Relaxed structures: Pm-3m HfIr3(110) on Pmc21 ScAlN2(110) [wurtzite (10-10)]

3 cells of HfIr3(110) on 2 of ScAlN2(110), with [1-11] along [1-10]; the film is strained by +2.6% and −0.2% in the plane and −0.4% along its normal. The learned potential PET-MAD placed the film on the substrate, for up to three pairs of terminations. DFT then relaxed up to 6 Å on each side of the interface, with the rest of the substrate held and the rest of the film rigid, and the same atoms of each slab alone.

The strained slab of Pm-3m HfIr3(110) alone (15 Hf and 45 Ir atoms), relaxed in r2SCAN+rVV10:
60
Lattice="0 6.7844 0 -9.8678 0 0 0 0 25.6" pbc="T T F"
Ir -5.497 1.24 6.73
Ir -0.581 1.205 6.73
Ir -8.786 3.502 6.73
Ir -3.869 3.467 6.73
Ir -7.159 5.728 6.73
Ir -2.207 5.764 6.73
Ir -7.973 1.222 7.901
Ir -1.394 3.484 7.901
Ir -4.683 5.745 7.902
Hf -3.039 1.223 7.958
Hf -6.328 3.484 7.958
Hf -9.617 5.746 7.958
Ir -5.497 1.226 9.342
Ir -0.581 1.22 9.342
Ir -8.786 3.487 9.342
Ir -3.87 3.481 9.342
Ir -7.159 5.743 9.342
Ir -2.207 5.749 9.342
Hf -7.973 1.223 10.714
Ir -3.039 1.223 10.718
Ir -6.328 3.484 10.718
Hf -1.394 3.485 10.714
Ir -9.617 5.746 10.718
Hf -4.683 5.746 10.714
Ir -5.505 1.223 12.094
Ir -0.572 1.223 12.093
Ir -8.795 3.484 12.094
Ir -3.862 3.485 12.093
Ir -7.151 5.746 12.093
Ir -2.216 5.746 12.094
Ir -7.974 1.222 13.476
Hf -3.039 1.223 13.476
Hf -6.328 3.484 13.476
Ir -1.396 3.484 13.476
Hf -9.617 5.746 13.476
Ir -4.685 5.745 13.476
Ir -5.503 1.228 14.867
Ir -0.572 1.215 14.867
Ir -8.792 3.49 14.867
Ir -3.862 3.477 14.867
Ir -7.151 5.738 14.867
Ir -2.214 5.751 14.867
Hf -7.976 1.223 16.211
Hf -1.397 3.484 16.211
Hf -4.686 5.746 16.211
Ir -3.038 1.221 16.265
Ir -6.328 3.482 16.265
Ir -9.617 5.744 16.265
Ir -5.5 1.216 17.678
Ir -0.572 1.226 17.678
Ir -8.79 3.478 17.678
Ir -3.861 3.487 17.678
Ir -7.151 5.749 17.678
Ir -2.211 5.739 17.678
Ir -7.973 1.218 18.862
Hf -3.038 1.222 18.89
Hf -6.327 3.483 18.89
Ir -1.394 3.48 18.862
Hf -9.616 5.745 18.89
Ir -4.684 5.741 18.862

The interface (28 Al, 15 Hf, 45 Ir, 56 N and 28 Sc atoms), relaxed in r2SCAN+rVV10:
172
Lattice="0 6.7844 0 -9.8678 0 0 0 0 46.08" pbc="T T F"
Sc -7.352 4.677 6.737
Sc -2.418 4.677 6.737
N -5.464 1.122 6.854
N -0.53 1.122 6.854
N -5.371 4.73 6.896
N -0.437 4.73 6.896
Al -7.2 1.223 7.218
Al -2.266 1.223 7.218
Sc -4.944 2.88 7.727
Sc -0.011 2.88 7.727
Al -9.832 6.357 7.702
N -7.933 6.409 7.67
Al -4.899 6.357 7.702
N -2.999 6.409 7.67
N -7.704 2.896 7.831
N -2.77 2.896 7.831
Al -7.301 2.873 9.749
Al -2.368 2.873 9.749
Sc -7.413 6.293 9.697
Sc -2.479 6.293 9.697
N -5.261 6.376 9.665
N -0.327 6.376 9.665
N -5.431 2.754 9.755
N -0.498 2.754 9.755
Al -9.79 1.21 10.629
Al -4.856 1.21 10.629
N -7.898 1.298 10.559
N -2.964 1.298 10.559
N -7.71 4.477 10.716
Sc -4.944 4.517 10.671
N -2.776 4.477 10.716
Sc -0.01 4.517 10.671
N -5.242 1.225 12.533
N -0.308 1.225 12.533
Sc -7.404 1.184 12.557
Sc -2.47 1.184 12.557
Al -7.309 4.495 12.602
Al -2.375 4.495 12.602
N -5.431 4.391 12.66
N -0.497 4.391 12.66
Al -9.776 2.847 13.527
Al -4.842 2.847 13.527
N -7.898 2.951 13.469
N -2.964 2.951 13.469
N -7.709 6.117 13.596
N -2.775 6.117 13.596
Sc -4.937 6.158 13.573
Sc -0.003 6.158 13.573
N -5.242 2.852 15.43
N -0.308 2.852 15.43
Sc -7.404 2.81 15.453
Sc -2.47 2.81 15.453
Al -7.309 6.121 15.498
Al -2.375 6.121 15.498
N -5.431 6.018 15.557
N -0.497 6.018 15.557
Al -9.776 4.473 16.424
Al -4.842 4.473 16.424
N -7.898 4.577 16.366
N -2.964 4.577 16.366
N -7.709 0.959 16.493
Sc -4.937 1 16.469
N -2.775 0.959 16.493
Sc -0.003 1 16.469
Sc -7.404 4.436 18.349
Sc -2.47 4.436 18.349
N -5.242 4.478 18.326
N -0.308 4.478 18.326
Al -7.309 0.963 18.395
Al -2.375 0.963 18.395
N -5.431 0.86 18.453
N -0.497 0.86 18.453
Al -9.776 6.1 19.32
Al -4.842 6.1 19.32
N -7.898 6.203 19.262
N -2.964 6.203 19.262
N -7.709 2.585 19.389
Sc -4.937 2.627 19.365
N -2.775 2.585 19.389
Sc -0.003 2.627 19.365
N -5.252 6.134 21.213
N -0.312 6.129 21.196
N -5.431 2.501 21.342
N -0.493 2.507 21.347
Al -7.32 2.599 21.28
Al -2.371 2.588 21.299
Sc -7.419 6.088 21.261
Sc -2.464 6.119 21.257
Al -9.763 0.946 22.178
Al -4.848 0.953 22.214
N -7.876 1.071 22.2
N -2.972 1.074 22.226
N -7.779 4.214 22.211
N -2.747 4.238 22.246
Sc -4.9 4.29 22.172
Sc -0.049 4.301 22.25
N -0.337 0.892 24.019
N -5.515 4.137 24.086
Al -7.385 4.222 24.083
Sc -7.425 1.022 24.227
N -5.253 0.963 24.15
Al -2.366 4.285 24.156
Sc -2.511 0.932 24.274
N -0.498 4.229 24.272
Al -4.781 2.651 24.83
Al -0.094 2.514 24.913
N -7.661 5.873 24.955
N -8.075 2.816 25.126
N -2.952 2.788 25.092
N -2.905 5.827 25.079
Sc -5.067 5.812 25.158
Sc -9.71 5.993 25.257
Ir -7.071 5.737 27.047
Hf -8.559 3.351 27.116
Ir -3.945 3.369 27.056
Hf -2.364 5.732 27.112
Ir -0.618 1.25 27.224
Hf -5.578 1.23 27.334
Ir -9.693 5.677 28.268
Ir -8.042 1.124 28.443
Ir -3.046 1.19 28.419
Ir -1.378 3.455 28.425
Ir -4.718 5.682 28.409
Ir -6.3 3.513 28.487
Ir -8.819 3.439 29.844
Ir -2.236 5.716 29.839
Ir -5.527 1.18 29.88
Hf -0.594 1.163 29.903
Hf -3.835 3.448 29.858
Hf -7.22 5.7 29.874
Ir -7.993 1.187 31.23
Ir -3.063 1.175 31.23
Ir -6.346 3.448 31.232
Ir -1.418 3.441 31.211
Ir -9.639 5.697 31.221
Ir -4.706 5.697 31.22
Hf -5.527 1.181 32.603
Ir -0.595 1.18 32.602
Hf -8.816 3.442 32.603
Ir -3.884 3.442 32.602
Ir -7.173 5.703 32.602
Hf -2.238 5.703 32.603
Ir -7.994 1.181 33.985
Ir -3.059 1.181 33.986
Ir -6.349 3.442 33.986
Ir -1.416 3.442 33.985
Ir -9.638 5.704 33.986
Ir -4.705 5.704 33.985
Ir -5.526 1.179 35.36
Hf -0.595 1.182 35.375
Ir -8.816 3.441 35.36
Hf -3.884 3.444 35.375
Hf -7.173 5.705 35.375
Ir -2.237 5.702 35.36
Ir -7.98 1.188 36.744
Ir -3.073 1.172 36.743
Ir -6.363 3.434 36.743
Ir -1.401 3.449 36.744
Ir -9.652 5.695 36.743
Ir -4.691 5.711 36.744
Hf -5.525 1.183 38.126
Hf -8.814 3.444 38.126
Hf -2.235 5.706 38.126
Ir -0.589 1.181 38.191
Ir -3.879 3.442 38.191
Ir -7.168 5.703 38.191
Ir -7.996 1.176 39.368
Ir -3.049 1.184 39.366
Ir -6.338 3.445 39.366
Ir -1.417 3.437 39.368
Ir -9.627 5.707 39.366
Ir -4.707 5.699 39.368

The strained slab of Pm-3m HfIr3(110) alone (15 Hf and 45 Ir atoms), relaxed in r2SCAN+rVV10:
60
Lattice="0 6.7844 0 -9.8678 0 0 0 0 25.6" pbc="T T F"
Hf -5.525 1.208 6.723
Hf -8.815 3.47 6.723
Hf -2.236 5.731 6.723
Ir -0.592 1.207 6.763
Ir -3.881 3.468 6.763
Ir -7.17 5.73 6.763
Ir -7.991 1.199 7.924
Ir -3.061 1.216 7.925
Ir -6.35 3.477 7.925
Ir -1.412 3.46 7.924
Ir -9.639 5.739 7.925
Ir -4.702 5.722 7.924
Ir -5.526 1.207 9.335
Ir -8.815 3.469 9.336
Ir -2.237 5.73 9.335
Hf -0.593 1.208 9.402
Hf -3.882 3.469 9.402
Hf -7.172 5.731 9.402
Ir -7.991 1.21 10.75
Ir -3.062 1.205 10.75
Ir -6.351 3.466 10.75
Ir -1.412 3.472 10.75
Ir -9.64 5.728 10.75
Ir -4.701 5.733 10.75
Hf -5.526 1.208 12.126
Ir -0.594 1.207 12.126
Hf -8.815 3.469 12.126
Ir -3.883 3.469 12.126
Ir -7.172 5.73 12.126
Hf -2.237 5.731 12.126
Ir -7.993 1.208 13.508
Ir -3.058 1.208 13.509
Ir -6.348 3.469 13.509
Ir -1.415 3.47 13.508
Ir -9.637 5.731 13.509
Ir -4.704 5.731 13.508
Ir -5.525 1.206 14.883
Hf -0.594 1.21 14.898
Ir -8.815 3.468 14.883
Hf -3.883 3.471 14.898
Hf -7.172 5.733 14.898
Ir -2.236 5.729 14.883
Ir -7.979 1.215 16.267
Ir -3.072 1.199 16.266
Ir -6.362 3.461 16.266
Ir -1.4 3.477 16.267
Ir -9.651 5.722 16.266
Ir -4.69 5.738 16.267
Hf -5.524 1.21 17.649
Hf -8.813 3.472 17.649
Hf -2.234 5.733 17.649
Ir -0.588 1.208 17.713
Ir -3.877 3.469 17.713
Ir -7.167 5.731 17.713
Ir -7.995 1.203 18.891
Ir -3.048 1.211 18.889
Ir -6.337 3.473 18.889
Ir -1.416 3.465 18.891
Ir -9.626 5.734 18.889
Ir -4.706 5.726 18.891
